Relaxed crystal structures

KNdTe4 (P4/nbm), relaxed in HSE06:
{"group": "P4/nbm", "origin": 2, "cell": {"a": 6.929, "c": 8.909}, "sites": [["K", "2a", 0.25, 0.25, 0], ["Nd", "2b", 0.25, 0.25, 0.5], ["Te", "8m", 0.1084, 0.8916, 0.2872]]}

CsTmCdTe3 (Cmcm), relaxed in HSE06:
{"group": "Cmcm", "cell": {"a": 4.496, "b": 17.239, "c": 11.763}, "sites": [["Cs", "4c", 0, 0.25, 0.25], ["Tm", "4a", 0, 0, 0], ["Cd", "4c", 0, 0.5378, 0.25], ["Te", "4c", 0, 0.9361, 0.25], ["Te", "8f", 0, 0.3814, 0.5448]]}

HgIn2Te4 (I-4), relaxed in HSE06:
{"group": "I-4", "cell": {"a": 6.355, "c": 12.549}, "sites": [["Hg", "2a", 0, 0, 0], ["In", "2b", 0, 0, 0.5], ["In", "2c", 0, 0.5, 0.25], ["Te", "8g", 0.2271, 0.2674, 0.6363]]}

TlSbTe2 (R-3m), relaxed in HSE06:
{"group": "R-3m", "cell": {"a": 4.451, "c": 23.784}, "sites": [["Tl", "3a", 0, 0, 0], ["Sb", "3b", 0, 0, 0.5], ["Te", "6c", 0, 0, 0.238]]}
